Relaxed point defects in Li2Ga2SiTe2S4 (I-42d)

Each is one defect in a periodic cell, named by the atoms that it adds and removes. Nearby atoms may have rearranged, and its site needn't be the most stable one. Unless it was free, the lattice is the bulk crystal's, which may come from another functional.

Ga in place of one S atom (Ga17Li16S31Si8Te16, charge -2, atomic moments summing to 0.5 μB), loosely relaxed in r2SCAN:
88
Lattice="0 -12.0077 0 12.0077 0 0 -3.0019 3.0019 14.7176" pbc="T T T"
Si 5.935 -6.013 0.064
Si 6.011 -0.036 0.072
S 10.298 -1.318 0.539
S 10.389 -7.058 0.81
S 7.509 -10.8 0.944
S 4.46 -7.236 1.003
S 1.48 -4.788 0.953
S 7.425 -4.791 0.992
S 4.632 -1.229 1.144
Ga 1.321 -10.783 1.228
Li 0.208 -8.433 1.437
Li 0.04 -2.833 1.566
Li 6.057 -8.989 1.941
Li 6.15 -2.923 2.06
Ga 9.247 0.045 2.072
Ga 3.016 -5.977 2.304
Ga 8.92 -6.009 2.337
Ga 3.146 0.132 2.348
Te 11.205 -10.462 2.98
Te 10.542 -4.438 3.623
Te 1.482 -7.452 3.728
Te 1.573 -1.559 3.661
Te 7.635 -7.655 3.758
Te 4.635 -4.59 3.756
Te 7.683 -1.258 3.759
Te 4.714 -10.527 3.914
Ga 9.218 -9.662 5.034
Ga 3.027 -9.014 5.13
Ga 3.022 -3.079 5.085
Ga 9.06 -2.946 5.113
Li -0.016 0.079 5.302
Li -0.14 -5.997 5.637
Li 6.227 -6.226 5.717
Li 6.145 0.003 5.876
S 1.496 -10.242 6.362
S 10.535 -7.923 6.389
S 1.52 -4.274 6.402
S 7.52 -4.135 6.442
S 4.502 -1.807 6.353
S 10.6 -1.787 6.416
S 4.386 -7.755 6.513
S 7.357 -10.12 6.738
Si 0.03 -9.026 7.34
Si 0.072 -3.032 7.34
Si 5.959 -2.971 7.359
Si 5.81 -8.979 7.536
S -1.163 -4.531 8.253
S 4.749 -4.438 8.338
S 1.286 -1.573 8.322
S 7.115 -1.439 8.297
S -1.145 1.459 8.304
S 1.237 -7.565 8.355
S 7.031 -7.411 8.393
S 4.572 1.551 8.5
Li 8.891 -9.058 8.569
Li 8.939 -3.05 8.928
Li 3.009 -3.014 9.322
Li 2.926 -8.946 9.409
Ga -0.007 -6.057 9.588
Ga 0.018 -0.078 9.56
Ga 5.91 -5.913 9.71
Ga 5.903 0.042 9.65
Te -1.619 -7.551 10.915
Te -1.536 -1.633 10.908
Te 7.548 1.573 10.883
Te 7.473 -4.356 11.038
Te 1.443 -4.523 11.093
Te 1.432 1.451 11.079
Te 4.481 -7.499 11.167
Te 4.529 -1.554 11.161
Ga 9.054 0.021 12.284
Ga 8.935 -5.998 12.387
Ga 2.942 -0.05 12.522
Ga 2.905 -6.052 12.581
Li -0.081 -8.994 12.796
Li 6.071 -9.211 12.937
Li -0.071 -3.014 12.92
Li 6.039 -3.065 13.179
S 7.703 -7.526 13.555
S -1.812 1.488 13.629
S 7.84 -1.42 13.655
S 4.15 1.495 13.735
S -1.876 -4.505 13.791
S 4.119 -4.512 13.829
S 1.722 -1.55 13.793
S 1.716 -7.587 13.855
Si 8.907 2.97 14.564
Si 8.969 -2.906 14.66

Ga in place of one Te atom (Ga17Li16S32Si8Te15, charge +1), loosely relaxed in r2SCAN:
88
Lattice="0 -12.0077 0 12.0077 0 0 -3.0019 3.0019 14.7176" pbc="T T T"
Si 11.988 -6.025 0.04
S 1.477 -10.835 0.746
S 4.525 -1.294 0.757
S 4.522 -7.204 0.945
S 7.507 -4.795 0.924
S 7.473 -10.896 0.993
S 10.482 -7.218 0.976
S 1.475 -4.853 1.033
S 10.514 -1.233 0.961
Li 6.44 -8.756 1.265
Li -0.039 -9.072 1.659
Li 6.01 -3.028 1.789
Li 0.071 -2.935 1.834
Ga 3.117 0.049 1.892
Ga 3.004 -6.062 2.293
Ga 8.99 -5.992 2.266
Ga 9.031 -0.037 2.287
Te 7.425 -7.531 3.648
Ga 3.772 -10.537 3.679
Te 10.57 -10.511 3.685
Te 1.583 -7.744 3.662
Te 4.511 -4.488 3.673
Te 10.553 -4.503 3.685
Te 7.411 -1.474 3.705
Te 1.633 -1.194 3.723
Ga 9.035 -8.968 5.072
Ga 8.977 -3.018 5.092
Ga 3.014 -2.923 5.07
Ga 3.083 -9.047 5.417
Li 6.006 -5.979 5.545
Li 0.048 -6.049 5.584
Li -0.047 0.075 5.74
Li 6.433 -0.255 6.121
S 1.483 -4.136 6.321
S 7.492 -10.13 6.365
S 10.509 -7.785 6.414
S 7.506 -4.226 6.431
S 4.522 -1.805 6.434
S 10.474 -1.795 6.382
S 4.534 -7.737 6.55
S 1.489 -10.174 6.623
Si -0.02 -2.978 7.321
Si 6.05 -8.974 7.429
Si 5.996 -3.041 7.373
Si -0.057 -8.965 7.462
S -1.195 -4.494 8.264
S 4.801 -4.516 8.325
S 1.165 -1.472 8.267
S 7.202 -1.503 8.279
S 4.845 1.506 8.32
S 1.158 -7.462 8.368
S 7.26 -7.495 8.366
S -1.263 1.515 8.35
Li 2.959 -9.034 9.095
Li 2.988 -2.974 9.061
Li 9.013 -3.024 9.083
Li 9.01 -8.988 9.225
Ga 6.023 -5.996 9.644
Ga -0.022 -5.941 9.65
Ga -0.035 -0.008 9.635
Ga 6.001 -0.023 9.643
Te 4.474 -7.539 10.996
Te 1.505 -4.408 11.043
Te -1.503 -1.604 11.031
Te 4.487 -1.582 11.017
Te 1.489 1.531 11.031
Te 7.526 1.494 11.033
Te -1.504 -7.499 11.072
Te 7.499 -4.431 11.055
Ga 2.988 -5.996 12.42
Ga 8.999 -0.077 12.447
Ga 3.009 -0.013 12.423
Ga 8.964 -6.002 12.481
Li 5.992 -9.016 12.821
Li -0.023 -9.018 12.942
Li -0.011 -3.035 12.993
Li 6.004 -2.998 12.989
S 1.832 -7.525 13.739
S 7.725 -7.531 13.738
S 1.797 -1.498 13.75
S -1.839 1.456 13.725
S 4.262 1.482 13.69
S -1.831 -4.53 13.82
S 4.19 -4.52 13.791
S 7.804 -1.52 13.806
Si 3.046 2.959 14.625
Si 8.943 2.957 14.627
Si 2.989 -2.977 14.703

Ga in place of one Te atom (Ga17Li16S32Si8Te15, charge +3), loosely relaxed in r2SCAN:
88
Lattice="0 -12.0077 0 12.0077 0 0 -3.0019 3.0019 14.7176" pbc="T T T"
Si 6.046 -11.987 0.031
Si 0.071 -6.024 0.028
Si 5.957 -6.039 0.067
S 10.526 -1.105 0.828
S 1.558 -10.801 0.878
S 7.623 -10.802 0.857
S 10.485 -7.169 0.887
S 7.522 -4.868 0.939
S 4.491 -7.262 1.038
S 1.539 -4.871 1.051
Ga 2.514 -0.873 1.254
Li -0.218 -9.074 1.425
Li 6.416 -8.795 1.368
Li -0.245 -3.167 1.519
S 4.75 -0.914 1.496
Li 6.121 -2.99 1.625
Ga 8.997 -6.037 2.295
Ga 9.079 0.033 2.271
Ga 3.078 -6.01 2.387
Te 1.421 -1.602 3.481
Ga 2.338 -10.574 3.689
Te 10.681 -10.492 3.68
Te 7.499 -7.583 3.698
Te 4.689 -4.486 3.671
Te 10.518 -4.485 3.655
Te 7.476 -1.402 3.687
Te 1.416 -7.419 3.843
Ga 3.084 -2.985 4.973
Ga 8.982 -2.975 5.05
Ga 9.081 -9.028 5.111
Li -0.226 -5.836 5.74
Li 6.077 -5.994 5.75
S 4.776 -8.125 5.886
Li -0.382 0.173 6.018
Ga 2.534 -8.177 6.054
Li 6.418 -0.198 6.074
S 1.553 -4.161 6.269
S 4.492 -1.749 6.344
S 10.494 -1.853 6.438
S 1.57 -10.235 6.479
S 10.555 -7.874 6.504
S 7.532 -4.124 6.458
S 7.658 -10.197 6.559
Si 0.088 -2.998 7.282
Si 5.951 -2.965 7.335
Si -0.005 -9.128 7.429
Si 6.067 -9.022 7.385
S 7.156 -7.408 8.25
S -1.068 -4.569 8.174
S 1.35 -7.621 8.26
S 4.771 -4.489 8.262
S 1.261 -1.5 8.256
S 7.127 -1.429 8.286
S -1.177 1.388 8.354
S 4.854 1.56 8.394
Li 8.986 -3.059 8.776
Li 8.949 -9.02 8.899
Li 3.094 -2.91 9.131
Li 3.083 -9.105 9.392
Ga 0.122 -5.922 9.59
Ga 5.99 -5.933 9.637
Ga 0.06 -0.123 9.667
Ga 6.045 0.044 9.749
Te -1.486 -7.508 10.84
Te 1.619 -4.438 11.028
Te 7.533 -4.348 10.968
Te -1.492 -1.686 10.984
Te 4.591 -7.549 11.095
Te 4.577 -1.558 11.142
Te 1.509 1.449 11.089
Te 7.643 1.581 11.107
Ga 9.08 -5.902 12.303
Ga 9.108 -0.099 12.417
Ga 3.02 -6.062 12.468
Ga 3.01 -0.07 12.534
Li 0.019 -8.866 12.685
Li 0.034 -3.05 12.949
Li 6.016 -9.073 13.138
Li 6.06 -3.045 13.176
S 7.85 -7.409 13.623
S 1.794 -7.564 13.772
S -1.764 -4.533 13.775
S 1.769 -1.525 13.848
S -1.672 1.605 13.796
S 4.147 -4.565 13.851
S 7.92 -1.435 13.864
S 4.164 1.426 13.882
Si 8.988 -8.874 14.615

Ga in place of one Te atom (Ga17Li16S32Si8Te15, charge -1), loosely relaxed in r2SCAN:
88
Lattice="0 -12.0077 0 12.0077 0 0 -3.0019 3.0019 14.7176" pbc="T T T"
Si 5.991 -11.998 0.014
Si 11.985 -6.052 0.041
S 4.51 -7.122 0.809
S 1.384 -10.86 0.86
S 7.514 -4.756 0.923
S 10.419 -1.234 0.943
S 4.469 -1.108 0.949
S 7.52 -10.831 0.954
S 10.487 -7.231 0.99
S 1.47 -4.872 1.005
Li 6.279 -8.771 1.348
Li 0.035 -9.032 1.732
Li 5.931 -2.952 1.708
Li 0.087 -2.915 1.691
Ga 3.003 -6.088 2.266
Ga 9.014 -5.96 2.276
Ga 8.984 -0.016 2.293
Ga 3.067 0.323 2.427
Ga 4.42 -9.685 3.119
Te 1.834 -7.927 3.578
Te 7.445 -7.49 3.617
Te 10.564 -10.53 3.684
Te 4.491 -4.508 3.664
Te 10.598 -4.468 3.652
Te 1.462 -1.451 3.657
Te 7.385 -1.462 3.725
Ga 9.025 -8.97 5.037
Ga 2.912 -3.005 5.061
Ga 8.974 -3.024 5.063
Ga 3.454 -9.572 5.384
Li 0.243 -6.218 5.407
Li 5.892 -6.05 5.553
Li 0.04 -0.058 5.638
Li 6.17 -0.111 6.075
S 7.495 -10.12 6.348
S 10.539 -7.78 6.328
S 7.466 -4.261 6.355
S 1.458 -4.223 6.428
S 4.451 -1.872 6.43
S 10.439 -1.838 6.425
S 1.447 -10.245 6.571
S 4.496 -7.801 6.669
Si 5.981 -3.073 7.325
Si -0.062 -9.005 7.386
Si 6.084 -8.953 7.447
Si -0.064 -3.032 7.365
S 7.188 -1.532 8.228
S 1.12 -7.478 8.318
S 4.828 -4.552 8.327
S 1.121 -1.5 8.285
S 4.897 1.461 8.304
S 7.328 -7.538 8.44
S -1.253 -4.506 8.352
S -1.313 1.549 8.359
Li 2.988 -9.005 8.873
Li 2.977 -3.005 8.978
Li 9.019 -2.961 9.134
Li 9.035 -9.007 9.407
Ga 6.013 -0.075 9.627
Ga -0.048 0.043 9.613
Ga -0.03 -5.99 9.658
Ga 6.045 -6.033 9.651
Te 4.456 -7.56 10.979
Te 7.525 -4.457 11.047
Te 1.51 -4.42 11.02
Te 4.443 -1.565 10.995
Te 1.472 1.618 10.994
Te -1.485 -1.558 11.064
Te 7.467 1.463 11.084
Te -1.431 -7.546 11.177
Ga 3.008 -5.981 12.42
Ga 2.985 0.074 12.383
Ga 8.972 -6.033 12.491
Ga 8.988 -0.07 12.485
Li 5.917 -9.005 12.897
Li 5.999 -2.99 12.92
Li 0.03 -3.047 13.054
Li -0.003 -9.038 13.319
S 7.701 -7.558 13.686
S 1.817 -1.427 13.708
S 4.181 1.525 13.736
S 1.844 -7.442 13.783
S -1.832 -4.543 13.805
S 4.215 -4.474 13.755
S 7.792 -1.557 13.795
S -1.893 1.429 13.813
Si 3.02 -2.914 14.654
Si 8.895 2.975 14.693

Ga in place of one Te atom (Ga17Li16S32Si8Te15, charge -3), loosely relaxed in r2SCAN:
88
Lattice="0 -12.0077 0 12.0077 0 0 -3.0019 3.0019 14.7176" pbc="T T T"
Si 0.042 -11.956 0.022
Si 0.038 -5.969 0.003
Si 5.929 -5.976 0.036
S 7.587 -10.927 0.811
S 1.511 -10.759 0.926
S 4.351 -7.167 0.859
S 10.562 -7.148 0.888
S 4.564 -1.199 0.854
S 1.513 -4.748 0.962
S 10.59 -1.211 0.959
Li 6.006 -9.041 1.089
S 7.438 -4.974 1.057
Li 0.047 -8.931 1.689
Li 6.002 -3.076 1.686
Li 0.223 -2.811 1.949
Ga 9.04 -0.056 2.235
Ga 3.541 -11.499 2.312
Ga 2.924 -6.009 2.302
Ga 8.987 -6.391 2.81
Te 10.429 -10.414 3.615
Te 6.577 -8.26 3.687
Te 1.465 -7.539 3.723
Te 4.509 -4.511 3.71
Te 10.788 -4.379 3.687
Te 7.512 -1.573 3.651
Te 1.773 -1.179 3.663
Ga 5.023 -10.624 4.135
Ga 3.145 -9.241 4.978
Ga 8.659 -9.103 5.022
Ga 9.141 -3.027 5.043
Ga 3.004 -2.893 5.071
Li 0.015 0.054 5.424
Li 5.82 -6.18 5.643
Li 0.03 -5.991 5.628
Li 6.27 -0.182 5.802
S 10.28 -7.802 6.24
S 7.534 -4.254 6.307
S 1.331 -10.134 6.422
S 10.502 -1.685 6.403
S 1.527 -4.066 6.473
S 4.565 -1.844 6.476
S 7.528 -10.272 6.706
S 4.363 -7.892 6.722
Si -0.221 -8.954 7.244
Si 6.074 -3.088 7.33
Si -0.019 -2.872 7.351
Si 5.949 -9.058 7.513
S 0.976 -7.39 8.131
S 4.867 -4.563 8.288
S -1.25 -4.365 8.299
S 7.253 -1.577 8.309
S 1.175 -1.396 8.328
S 7.208 -7.534 8.386
S -1.327 1.591 8.356
S 4.795 1.428 8.484
Li 2.85 -9.005 8.595
Li 3.047 -2.957 8.865
Li 8.927 -9.01 9.233
Li 8.98 -3.005 9.331
Ga -0.092 -5.934 9.565
Ga -0.043 0.117 9.596
Ga 6.026 -6.029 9.665
Ga 6.015 -0.123 9.677
Te 4.409 -7.578 10.937
Te 1.523 -4.436 10.921
Te 1.527 1.613 10.97
Te -1.505 -7.49 11.057
Te 4.509 -1.682 11.059
Te -1.466 -1.474 11.056
Te 7.484 1.496 11.069
Te 7.409 -4.446 11.17
Ga 2.996 -0.04 12.346
Ga 2.974 -6.008 12.365
Ga 9.009 -5.96 12.504
Ga 9.035 0.037 12.491
Li 5.957 -8.925 12.901
Li 0.079 -3.022 12.908
Li 0.044 -9.016 13.072
S 4.265 1.438 13.606
S 1.867 -7.527 13.738
S 7.806 -7.517 13.732
S -1.744 -4.429 13.703
Li 6.033 -3.104 13.719
S 1.781 -1.476 13.71
S 7.857 -1.474 13.743
S 4.074 -4.563 13.804
S -1.779 1.541 13.764
Si 3.072 2.891 14.614

Ga in place of one Te atom (Ga17Li16S32Si8Te15, charge +2, atomic moments summing to 0.6 μB), relaxed in r2SCAN:
88
Lattice="0 -12.0077 0 12.0077 0 0 -3.0019 3.0019 14.7176" pbc="T T T"
Si 0.025 -6.032 0.005
S 1.547 -10.823 0.774
S 4.618 -1.347 0.788
S 10.508 -7.206 0.937
S 7.543 -4.807 0.911
S 7.505 -10.866 0.972
S 4.538 -7.206 0.961
S 1.53 -4.861 0.986
S 10.543 -1.17 0.965
Li 6.448 -8.747 1.315
Li -0.227 -3.186 1.46
Li -0.08 -9.085 1.628
Li 6.092 -3.06 1.832
Ga 2.985 -0.23 1.79
Ga 3.033 -6.05 2.29
Ga 9.026 -5.996 2.258
Ga 9.035 -0.003 2.293
Te 1.499 -7.65 3.645
Te 10.585 -10.501 3.707
Te 7.456 -7.508 3.654
Te 4.537 -4.484 3.681
Te 10.583 -4.495 3.675
Te 7.438 -1.465 3.702
Te 1.604 -1.199 3.806
Ga 3.433 -11.018 3.979
Ga 9.036 -8.957 5.085
Ga 3.057 -2.968 5.121
Ga 8.995 -3.017 5.082
Ga 2.934 -8.949 5.329
Li 6.053 -5.967 5.576
Li 0 -5.996 5.676
Li 6.531 -0.269 6.105
Li -0.369 0.272 6.058
S 7.557 -10.146 6.428
S 4.576 -7.813 6.351
S 7.525 -4.198 6.442
S 1.509 -4.142 6.355
S 4.545 -1.772 6.411
S 10.489 -1.817 6.394
S 10.497 -7.778 6.456
S 1.49 -10.162 6.621
Si 0.006 -2.975 7.346
Si 6.036 -8.999 7.389
Si 6.006 -3.013 7.379
Si -0.048 -8.943 7.483
S 7.191 -7.456 8.298
S -1.171 -4.506 8.258
S 4.786 -4.493 8.297
S 1.188 -1.471 8.289
S 7.205 -1.48 8.293
S -1.233 1.494 8.338
S 4.824 1.511 8.3
S 1.187 -7.457 8.373
Li 9.005 -3.043 9.038
Li 2.962 -9.047 9.128
Li 8.964 -8.98 9.052
Li 2.984 -2.989 9.128
Ga 5.99 -5.975 9.636
Ga 6.002 0.013 9.649
Ga -0.013 -5.945 9.662
Ga -0.016 -0.025 9.663
Te -1.545 -7.524 10.999
Te 4.479 -7.54 11.004
Te 7.484 -4.409 11.038
Te -1.522 -1.603 11.023
Te 4.527 -1.575 11.032
Te 1.5 1.528 11.041
Te 7.538 1.549 11.018
Te 1.495 -4.413 11.07
Ga 2.993 -6.002 12.431
Ga 8.977 -5.981 12.424
Ga 3.031 -0.015 12.427
Ga 9.011 -0.031 12.423
Li -0.022 -8.965 12.855
Li 6.025 -8.968 12.868
Li -0.011 -2.986 12.994
Li 6.022 -2.981 13.052
S -1.805 1.496 13.719
S 4.285 1.492 13.687
S 1.832 -7.538 13.75
S 7.78 -7.469 13.775
S -1.801 -4.528 13.766
S 4.198 -4.531 13.798
S 1.82 -1.493 13.759
S 7.847 -1.469 13.839
Si 8.979 -9.013 14.627
Si 3.08 2.975 14.62
Si 3.004 -2.984 14.706

Ga in place of one Te atom (Ga17Li16S32Si8Te15, charge +4, atomic moments summing to 0.6 μB), relaxed in r2SCAN:
88
Lattice="0 -12.0077 0 12.0077 0 0 -3.0019 3.0019 14.7176" pbc="T T T"
Si 6.038 -11.97 0.011
Si 0.1 -6.005 0.022
Si 5.991 -6.036 0.064
S 7.657 -10.808 0.811
S 10.462 -7.109 0.843
S 10.569 -1.12 0.816
S 1.513 -10.718 0.947
S 4.536 -7.275 1.033
S 7.524 -4.837 0.955
Li 11.48 -9.184 1.121
S 1.55 -4.876 1.1
Ga 2.564 -0.768 1.262
Li 6.455 -8.795 1.437
Li -0.277 -3.193 1.479
Li 6.004 -2.996 1.548
S 4.771 -0.826 1.527
Ga 9.017 -0.065 2.189
Ga 9.015 -5.987 2.298
Ga 3.111 -6.047 2.358
Te 1.484 -1.449 3.534
Te 10.53 -10.467 3.64
Ga 1.347 -10.519 3.675
Te 7.494 -7.502 3.728
Te 4.65 -4.481 3.684
Te 10.584 -4.48 3.661
Te 7.472 -1.463 3.677
Te 1.492 -7.568 3.82
Ga 3.112 -2.936 5.014
Ga 8.998 -3.015 5.055
Ga 9.029 -8.929 5.177
Li -0.253 -5.823 5.784
S 4.792 -8.189 5.879
Li 5.983 -5.977 5.863
Li 6.446 -0.194 6.045
Ga 2.58 -8.266 6.086
Li -0.604 0.217 6.121
S 1.556 -4.156 6.212
S 1.519 -10.321 6.386
S 4.525 -1.736 6.384
S 10.602 -7.872 6.509
S 7.543 -4.149 6.46
S 10.479 -1.89 6.464
S 7.69 -10.182 6.59
Si 0.108 -3.015 7.274
Si 0.017 -9.17 7.411
Si 6.069 -9.028 7.407
Si 5.989 -2.97 7.355
S -1.03 -4.611 8.149
S 1.421 -7.692 8.216
S 1.281 -1.522 8.241
S 7.168 -7.41 8.252
S 4.799 -4.503 8.264
S 7.171 -1.432 8.292
S -1.166 1.389 8.378
S 4.869 1.543 8.412
Li 9.017 -3.08 8.765
Li 8.957 -9.013 8.912
Li 3.155 -2.879 9.143
Li 3.138 -9.115 9.48
Ga 0.165 -5.928 9.591
Ga 6.016 -5.937 9.655
Ga 0.085 -0.151 9.66
Ga 6.08 0.042 9.76
Te -1.458 -7.512 10.831
Te 1.679 -4.44 11.002
Te 7.559 -4.338 10.97
Te -1.464 -1.701 10.985
Te 4.641 -7.549 11.133
Te 1.523 1.425 11.084
Te 7.677 1.602 11.12
Te 4.623 -1.56 11.161
Ga 9.118 -5.881 12.284
Ga 9.143 -0.096 12.39
Ga 3.054 -6.053 12.472
Ga 3.023 -0.087 12.529
Li 0.067 -8.865 12.631
Li 0.084 -3.08 12.916
Li 6.029 -9.088 13.145
Li 6.107 -3.042 13.203
S 7.879 -7.413 13.605
S 1.795 -7.544 13.752
S -1.736 -4.519 13.781
S 1.782 -1.532 13.85
S 4.183 -4.557 13.856
S 7.966 -1.394 13.871
S 4.151 1.431 13.881
S -1.59 1.651 13.851
Si 9.022 -8.858 14.626

Ga in place of one Te atom (Ga17Li16S32Si8Te15, charge -2, atomic moments summing to 0.4 μB), loosely relaxed in r2SCAN:
88
Lattice="0 -12.0077 0 12.0077 0 0 -3.0019 3.0019 14.7176" pbc="T T T"
Si 11.976 -6.002 0.042
Si 11.969 0.008 0.049
S 7.58 -10.876 0.844
S 4.497 -1.191 0.837
S 4.468 -7.167 0.92
S 1.446 -10.831 0.959
S 10.469 -7.191 0.965
S 1.472 -4.812 0.978
S 7.464 -4.792 0.958
S 10.482 -1.227 0.98
Li 6.049 -9.022 1.427
Li 0.052 -8.985 1.77
Li 5.929 -2.967 1.774
Li 0.102 -2.906 1.802
Ga 2.935 -6.056 2.311
Ga 8.977 -5.986 2.322
Ga 8.99 -0.018 2.283
Ga 3.272 0.325 2.47
Ga 5.075 -10.388 3.578
Te 7.386 -7.584 3.572
Te 10.545 -10.511 3.684
Te 1.546 -7.638 3.716
Te 4.479 -4.506 3.688
Te 10.57 -4.462 3.66
Te 7.401 -1.457 3.735
Te 1.513 -1.416 3.682
Ga 3.29 -9.383 4.966
Ga 8.965 -9.012 5.063
Ga 2.924 -2.976 5.098
Ga 8.978 -2.999 5.071
Li 0.091 -6.087 5.525
Li 5.918 -6.081 5.538
Li 0.06 -0.025 5.624
Li 5.899 0.092 5.748
S 7.467 -4.245 6.348
S 7.54 -10.192 6.449
S 10.455 -7.786 6.355
S 10.457 -1.805 6.422
S 1.449 -10.177 6.494
S 1.461 -4.194 6.467
S 4.474 -1.843 6.455
S 4.5 -7.838 6.562
Si -0.081 -8.996 7.344
Si 6 -3.051 7.342
Si 6.051 -8.987 7.404
Si -0.061 -2.997 7.379
S 1.085 -7.454 8.283
S 4.827 -4.541 8.322
S 7.216 -1.563 8.297
S 1.13 -1.481 8.314
S 4.883 1.437 8.295
S 7.276 -7.539 8.402
S -1.264 -4.473 8.361
S -1.29 1.549 8.358
Li 2.961 -9.028 8.593
Li 2.991 -2.996 9.001
Li 8.998 -2.983 9.235
Li 9.02 -8.99 9.312
Ga 6.019 -6.041 9.639
Ga 6.025 -0.067 9.628
Ga -0.038 0.06 9.627
Ga -0.053 -5.986 9.651
Te 4.419 -7.57 10.947
Te 1.497 -4.435 11.022
Te 4.484 -1.601 11.013
Te 1.527 1.595 10.978
Te 7.495 -4.486 11.091
Te -1.494 -1.515 11.085
Te 7.475 1.507 11.069
Te -1.441 -7.555 11.16
Ga 2.998 -6.003 12.421
Ga 2.991 0.004 12.387
Ga 8.993 -6.036 12.519
Ga 8.983 -0.007 12.502
Li 5.931 -8.943 12.905
Li 0.004 -3.035 13.014
Li 5.999 -3.041 13.035
Li 0.08 -9.119 13.263
S 1.796 -1.485 13.724
S 4.234 1.48 13.663
S 1.861 -7.483 13.783
S 7.749 -7.541 13.753
S -1.839 -4.503 13.81
S 4.172 -4.509 13.791
S 7.783 -1.517 13.781
S -1.86 1.473 13.823
Si 2.97 -2.975 14.714
Si 3.032 2.94 14.674

Ga in place of one Li atom (Ga17Li15S32Si8Te16, charge +2), relaxed in r2SCAN:
88
Lattice="0 -12.0077 0 12.0077 0 0 -3.0019 3.0019 14.7176" pbc="T T T"
Si 0.009 -5.996 0.041
Si 5.986 -6.011 0.032
S 1.507 -10.803 0.937
S 7.511 -10.803 0.897
S 4.504 -1.206 0.927
S 10.516 -1.178 0.917
S 4.478 -7.188 0.993
S 10.495 -7.187 0.971
S 1.512 -4.816 1.004
S 7.52 -4.841 0.97
Li 0.237 -8.823 1.505
Li -0.247 -3.178 1.5
Li 6.022 -8.977 1.645
Li 6.008 -3.027 1.646
Ga 8.955 -0.051 2.167
Ga 3.058 0.061 2.175
Ga 3.012 -5.99 2.333
Ga 9 -6.016 2.322
Te 4.565 -10.506 3.643
Te 10.49 -10.436 3.59
Te 1.518 -1.556 3.591
Te 7.446 -1.494 3.634
Te 1.419 -7.492 3.723
Te 7.426 -7.536 3.696
Te 4.592 -4.464 3.702
Te 10.589 -4.513 3.715
Ga 2.968 -9.063 5.031
Ga 9.043 -2.937 5.019
Ga 0.001 0.005 5.086
Ga 8.882 -9.012 5.191
Ga 3.125 -2.989 5.189
Li 6.006 0.002 5.539
Li 0 -6.006 5.763
Li 6.003 -6.004 5.817
S 1.3 -10.383 6.293
S 10.708 -1.624 6.282
S 4.385 -7.903 6.445
S 10.426 -7.858 6.428
S 1.579 -4.149 6.42
S 7.622 -4.1 6.426
S 7.446 -10.261 6.469
S 4.563 -1.741 6.465
Si -0.144 -9.103 7.377
Si 5.924 -9.054 7.4
Si 6.087 -2.95 7.389
Si 0.139 -2.908 7.368
S 1.149 -7.607 8.193
S 7.136 -7.499 8.246
S 4.875 -4.502 8.238
S -1.151 -4.402 8.191
S 1.28 -1.451 8.378
S 7.253 -1.47 8.373
S -1.285 1.447 8.389
S 4.762 1.467 8.382
Li 8.925 -9 9.143
Li 3.085 -3.002 9.143
Li 3.023 -8.955 9.203
Li 8.99 -3.048 9.221
Ga 0.009 -5.996 9.543
Ga 6.008 -5.992 9.635
Ga -0.004 -0.011 9.695
Ga 6.003 -0.011 9.694
Te -1.526 -7.504 10.964
Te 1.519 -4.47 10.974
Te 4.52 -7.542 11.057
Te 7.475 -4.431 11.084
Te -1.487 -1.579 11.088
Te 4.529 -1.583 11.103
Te 1.513 1.55 11.056
Te 7.497 1.555 11.088
Ga 2.984 -6.009 12.44
Ga 9.011 -5.977 12.442
Ga 2.998 -0.025 12.466
Ga 9.024 0.007 12.465
Li -0.013 -8.977 12.89
Li 6.004 -9.002 13.009
Li 0.035 -3.044 12.995
Li 5.992 -2.991 13.119
S 1.79 -7.504 13.766
S 7.832 -7.486 13.761
S -1.808 -4.523 13.834
S 4.152 -4.532 13.806
S 1.8 -1.491 13.819
S -1.778 1.51 13.772
S 4.193 1.48 13.784
S 7.835 -1.453 13.853
Si -2.985 -8.994 14.681
Si 2.994 -9.01 14.684
